Relaxed structures: Pm-3m SrTl(100) on R-3m CuInO2(01-12)

5 cells of SrTl(100) on 4 of CuInO2(01-12), with [02-1] along [4-1-3-1]; the film is strained by +3.5% and −4.5% in the plane and +0.8% along its normal. The learned potential PET-MAD placed the film on the substrate, for up to three pairs of terminations. DFT then relaxed up to 6 Å on each side of the interface, with the rest of the substrate held and the rest of the film rigid, and the same atoms of each slab alone.

The interface (36 Cu, 36 In, 72 O, 15 Sr and 15 Tl atoms), relaxed in r2SCAN+rVV10:
174
Lattice="6.5986 6.0915 0 -6.5986 6.0915 0 0 0 48" pbc="T T F"
O 0 0.641 6.567
O -3.299 6.732 6.567
O 0 6.732 6.567
O 3.299 6.732 6.567
In -1.65 1.771 7.167
In 1.65 1.771 7.167
Cu -3.299 5.005 7.163
Cu 0 5.005 7.163
Cu 3.3 5.005 7.163
In -1.65 7.862 7.167
In 1.65 7.862 7.167
Cu 0 11.096 7.163
O -3.299 3.211 7.59
O 0.001 3.211 7.59
O 3.3 3.211 7.59
O 0.001 9.302 7.59
O -1.65 1.597 9.315
O 1.649 1.597 9.315
O -1.65 7.688 9.315
O 1.65 7.688 9.315
In 0 2.924 9.778
In -3.3 9.015 9.778
In 0 9.015 9.778
In 3.299 9.015 9.778
Cu -4.947 5.954 9.878
Cu -1.647 5.954 9.878
Cu 1.652 5.954 9.878
Cu 4.951 5.954 9.878
O -1.65 4.205 10.373
O 1.649 4.205 10.373
O -1.65 10.296 10.373
O 1.649 10.296 10.373
O 0 2.47 11.925
O -3.299 8.562 11.925
O 0 8.562 11.925
O 3.299 8.562 11.925
Cu 0 0.731 12.498
In -1.65 3.776 12.498
In 1.65 3.776 12.498
Cu -3.299 6.822 12.498
Cu 0 6.822 12.498
Cu 3.299 6.822 12.498
In -1.65 9.868 12.498
In 1.65 9.868 12.498
O -3.299 5.083 13.071
O 0 5.083 13.071
O 3.299 5.083 13.071
O 0 11.174 13.071
O -1.65 3.364 14.639
O 1.65 3.364 14.639
O -1.65 9.455 14.639
O 1.65 9.455 14.639
Cu -1.65 1.624 15.212
Cu 1.65 1.624 15.212
In -3.299 4.67 15.212
In 0 4.67 15.212
In 3.299 4.67 15.212
Cu -1.65 7.715 15.212
Cu 1.65 7.715 15.212
In 0 10.761 15.212
O -4.949 5.976 15.785
O -1.65 5.976 15.785
O 1.65 5.976 15.785
O 4.949 5.976 15.785
O -3.299 4.257 17.353
O 0 4.257 17.353
O 3.299 4.257 17.353
O 0 10.348 17.353
Cu 0 2.518 17.926
In -4.949 5.563 17.926
In -1.65 5.563 17.926
In 1.65 5.563 17.926
In 4.949 5.563 17.926
Cu -3.299 8.609 17.926
Cu 0 8.609 17.926
Cu 3.299 8.609 17.926
O 0 0.778 18.499
O -3.299 6.87 18.499
O 0 6.87 18.499
O 3.299 6.87 18.499
O -4.949 5.151 20.067
O -1.65 5.151 20.067
O 1.65 5.151 20.067
O 4.949 5.151 20.067
In 0 0.365 20.64
Cu -1.65 3.411 20.64
Cu 1.65 3.411 20.64
In -3.299 6.457 20.64
In 0 6.457 20.64
In 3.299 6.457 20.64
Cu -1.65 9.502 20.64
Cu 1.65 9.502 20.64
O -1.65 1.672 21.213
O 1.65 1.672 21.213
O -1.65 7.763 21.213
O 1.65 7.763 21.213
O -3.299 6.044 22.781
O 0 6.044 22.781
O 3.299 6.044 22.781
O 0 12.135 22.781
Cu -3.299 4.304 23.354
Cu 0 4.304 23.354
Cu 3.299 4.304 23.354
In -4.949 7.35 23.354
In -1.65 7.35 23.354
In 1.65 7.35 23.354
In 4.949 7.35 23.354
Cu 0 10.396 23.354
O 0 2.565 23.927
O -3.299 8.656 23.927
O 0 8.656 23.927
O 3.299 8.656 23.927
O -4.917 6.887 25.522
O 4.945 6.872 25.487
O -1.651 6.999 25.492
O 1.62 6.96 25.468
Cu -1.626 5.242 25.944
In 0.009 2.076 26.018
Cu 1.634 5.222 26.003
In 3.277 8.213 26.009
In -0.014 8.365 26.06
Cu -4.89 5.155 26.157
Cu 4.892 5.173 26.202
In -3.279 8.225 26.161
O -1.658 3.489 26.414
O 1.643 3.479 26.535
O 1.703 9.523 26.8
O -1.676 9.557 26.882
O 0 7.55 27.992
O 3.507 7.705 28.088
O -0.068 1.953 28.165
Cu -0.118 5.804 28.416
O -3.529 7.812 28.361
In -1.737 3.305 28.492
In 1.578 3.289 28.641
Cu 3.293 5.929 28.6
In 1.703 8.626 28.915
Cu -0.217 0.323 28.965
Cu -3.222 6.106 28.982
In -1.478 9.085 29.12
O -0.094 4.345 29.578
O 3.089 4.378 29.638
O -2.997 4.438 29.757
O -0.424 10.993 29.88
Sr -5.054 4.685 31.231
Sr 4.415 5.663 31.34
Sr 0.193 6.819 31.258
Sr -3.667 8.383 31.467
Sr -1.335 3.563 31.603
Tl 2.672 8.142 33.324
Tl 0.317 1.072 33.352
Tl 1.489 4.605 33.532
Tl -1.034 9.312 33.463
Tl -2.397 5.979 33.554
Sr 4.222 5.812 35.323
Sr 1.539 10.701 35.319
Sr -1.179 3.362 35.409
Sr 0.234 7.011 35.468
Sr -3.757 8.301 35.463
Tl 0.214 0.948 37.36
Tl 1.534 4.603 37.36
Tl -2.425 5.821 37.36
Tl 2.853 8.258 37.36
Tl -1.106 9.476 37.36
Sr -1.104 3.384 39.325
Sr 4.175 5.82 39.325
Sr 0.216 7.038 39.325
Sr -3.744 8.257 39.325
Sr 1.535 10.693 39.325
Tl 0.221 0.943 41.303
Tl 1.541 4.598 41.303
Tl -2.418 5.816 41.303
Tl 2.861 8.253 41.303
Tl -1.098 9.471 41.303

The strained slab of Pm-3m SrTl(100) alone (15 Sr and 15 Tl atoms), relaxed in r2SCAN+rVV10:
30
Lattice="6.5986 6.0915 0 -6.5986 6.0915 0 0 0 24" pbc="T T F"
Sr -1.112 3.337 6.977
Sr 4.167 5.774 6.977
Sr 0.208 6.992 6.977
Sr -3.751 8.21 6.977
Sr 1.528 10.647 6.977
Tl 0.21 0.906 8.833
Tl 1.53 4.561 8.833
Tl -2.429 5.779 8.833
Tl 2.85 8.216 8.833
Tl -1.109 9.434 8.833
Sr -1.111 3.338 10.977
Sr 4.168 5.775 10.977
Sr 0.209 6.993 10.977
Sr -3.75 8.212 10.977
Sr 1.529 10.648 10.977
Tl 0.211 0.903 13.08
Tl 1.531 4.558 13.08
Tl -2.428 5.776 13.08
Tl 2.851 8.213 13.08
Tl -1.108 9.431 13.08
Sr -1.107 3.339 15.044
Sr 4.172 5.775 15.044
Sr 0.213 6.994 15.044
Sr -3.746 8.212 15.044
Sr 1.533 10.649 15.044
Tl 0.219 0.898 17.023
Tl 1.538 4.553 17.023
Tl -2.421 5.771 17.023
Tl 2.858 8.208 17.023
Tl -1.101 9.426 17.023

The interface (36 Cu, 36 In, 72 O, 15 Sr and 15 Tl atoms), relaxed in r2SCAN+rVV10:
174
Lattice="6.5986 6.0915 0 -6.5986 6.0915 0 0 0 48" pbc="T T F"
O 0 0.641 6.618
O -3.299 6.732 6.618
O 0 6.732 6.618
O 3.299 6.732 6.618
In -1.65 1.771 7.219
In 1.65 1.771 7.219
Cu -3.299 5.005 7.214
Cu 0 5.005 7.214
Cu 3.3 5.005 7.214
In -1.65 7.862 7.219
In 1.65 7.862 7.219
Cu 0 11.096 7.214
O -3.299 3.211 7.641
O 0.001 3.211 7.641
O 3.3 3.211 7.641
O 0.001 9.302 7.641
O -1.65 1.597 9.366
O 1.649 1.597 9.366
O -1.65 7.688 9.366
O 1.65 7.688 9.366
In 0 2.924 9.829
In -3.3 9.015 9.829
In 0 9.015 9.829
In 3.299 9.015 9.829
Cu -4.947 5.954 9.93
Cu -1.647 5.954 9.93
Cu 1.652 5.954 9.93
Cu 4.951 5.954 9.93
O -1.65 4.205 10.424
O 1.649 4.205 10.424
O -1.65 10.296 10.424
O 1.649 10.296 10.424
O 0 2.47 11.977
O -3.299 8.562 11.977
O 0 8.562 11.977
O 3.299 8.562 11.977
Cu 0 0.731 12.55
In -1.65 3.776 12.55
In 1.65 3.776 12.55
Cu -3.299 6.822 12.55
Cu 0 6.822 12.55
Cu 3.299 6.822 12.55
In -1.65 9.868 12.55
In 1.65 9.868 12.55
O -3.299 5.083 13.122
O 0 5.083 13.122
O 3.299 5.083 13.122
O 0 11.174 13.122
O -1.65 3.364 14.691
O 1.65 3.364 14.691
O -1.65 9.455 14.691
O 1.65 9.455 14.691
Cu -1.65 1.624 15.264
Cu 1.65 1.624 15.264
In -3.299 4.67 15.264
In 0 4.67 15.264
In 3.299 4.67 15.264
Cu -1.65 7.715 15.264
Cu 1.65 7.715 15.264
In 0 10.761 15.264
O -4.949 5.976 15.836
O -1.65 5.976 15.836
O 1.65 5.976 15.836
O 4.949 5.976 15.836
O -3.299 4.257 17.405
O 0 4.257 17.405
O 3.299 4.257 17.405
O 0 10.348 17.405
Cu 0 2.518 17.977
In -4.949 5.563 17.977
In -1.65 5.563 17.977
In 1.65 5.563 17.977
In 4.949 5.563 17.977
Cu -3.299 8.609 17.977
Cu 0 8.609 17.977
Cu 3.299 8.609 17.977
O 0 0.778 18.55
O -3.299 6.87 18.55
O 0 6.87 18.55
O 3.299 6.87 18.55
O -4.949 5.151 20.119
O -1.65 5.151 20.119
O 1.65 5.151 20.119
O 4.949 5.151 20.119
In 0 0.365 20.691
Cu -1.65 3.411 20.691
Cu 1.65 3.411 20.691
In -3.299 6.457 20.691
In 0 6.457 20.691
In 3.299 6.457 20.691
Cu -1.65 9.502 20.691
Cu 1.65 9.502 20.691
O -1.65 1.672 21.264
O 1.65 1.672 21.264
O -1.65 7.763 21.264
O 1.65 7.763 21.264
O -3.299 6.044 22.833
O 0 6.044 22.833
O 3.299 6.044 22.833
O 0 12.135 22.833
Cu -3.299 4.304 23.405
Cu 0 4.304 23.405
Cu 3.299 4.304 23.405
In -4.949 7.35 23.405
In -1.65 7.35 23.405
In 1.65 7.35 23.405
In 4.949 7.35 23.405
Cu 0 10.396 23.405
O 0 2.565 23.978
O -3.299 8.656 23.978
O 0 8.656 23.978
O 3.299 8.656 23.978
O -4.955 6.922 25.538
O -1.636 6.926 25.532
O 1.656 6.938 25.546
O 4.941 6.947 25.538
In -0.002 2.17 26.101
Cu -1.633 5.205 26.15
Cu 1.669 5.198 26.142
Cu 4.936 5.212 26.116
In -3.294 8.229 26.103
In 0.01 8.26 26.109
In 3.293 8.28 26.107
Cu -4.966 5.201 26.159
O 1.664 3.442 26.691
O -1.654 3.468 26.714
O -1.649 9.555 26.654
O 1.649 9.568 26.766
O -0.01 1.675 28.199
O -3.223 7.704 28.208
O -0.033 7.799 28.216
O 3.295 7.801 28.203
Cu -0.045 6.017 28.629
Cu 3.338 6.025 28.639
Cu -0.055 12.103 28.706
In 1.648 3.003 28.842
Cu -3.149 5.964 28.802
In -1.654 9.124 28.79
In -1.633 2.972 28.857
In 1.65 9.111 28.92
O 3.305 4.306 29.197
O -0.015 4.309 29.268
O -0.053 10.421 29.403
O -3.223 4.28 29.54
Tl -4.381 7.072 30.992
Tl 4.152 6.967 31.227
Tl 1.129 7.774 31.46
Tl 0.097 4.929 31.596
Tl 3.203 3.822 31.717
Sr -0.167 10.807 31.75
Sr -3.111 4.017 31.983
Sr -1.641 7.388 33.373
Sr 0.651 2.238 33.502
Sr 2.229 6.021 33.864
Tl 1.066 9.011 34.881
Tl -4.257 5.856 35.143
Tl -0.773 4.681 35.4
Tl 4.77 7.338 35.427
Tl 3.489 3.448 35.464
Sr 0.789 2.327 37.42
Sr -3.17 3.546 37.42
Sr 2.109 5.982 37.42
Sr -1.85 7.201 37.42
Sr -0.53 10.856 37.42
Tl 3.428 3.549 39.559
Tl -0.531 4.767 39.559
Tl -4.491 5.986 39.559
Tl 4.747 7.204 39.559
Tl 0.788 8.422 39.559
Sr 0.786 2.324 41.418
Sr -3.173 3.543 41.418
Sr 2.105 5.979 41.418
Sr -1.854 7.197 41.418
Sr -0.534 10.852 41.418

The strained slab of Pm-3m SrTl(100) alone (15 Sr and 15 Tl atoms), relaxed in r2SCAN+rVV10:
30
Lattice="6.5986 6.0915 0 -6.5986 6.0915 0 0 0 24" pbc="T T F"
Tl -1.332 1.497 6.892
Tl 0.351 8.078 6.893
Tl 3.475 3.224 7.097
Tl -0.466 4.768 7.112
Tl -4.565 6.347 7.093
Sr -3.241 3.557 8.93
Sr -0.52 10.869 8.87
Sr 2.219 6.015 8.974
Sr 0.848 2.394 9.335
Sr -1.867 7.164 9.298
Tl 3.547 3.683 11.049
Tl -4.56 5.865 11.042
Tl 4.743 7.197 11.008
Tl 0.833 8.47 11.002
Tl -0.523 4.782 11.093
Sr 0.807 2.344 13.118
Sr -3.152 3.562 13.118
Sr 2.127 5.999 13.118
Sr -1.832 7.217 13.118
Sr -0.512 10.872 13.118
Tl 3.446 3.566 15.258
Tl -0.514 4.784 15.258
Tl -4.473 6.002 15.258
Tl 4.765 7.22 15.258
Tl 0.806 8.439 15.258
Sr 0.804 2.341 17.117
Sr -3.156 3.559 17.117
Sr 2.123 5.996 17.117
Sr -1.836 7.214 17.117
Sr -0.516 10.869 17.117
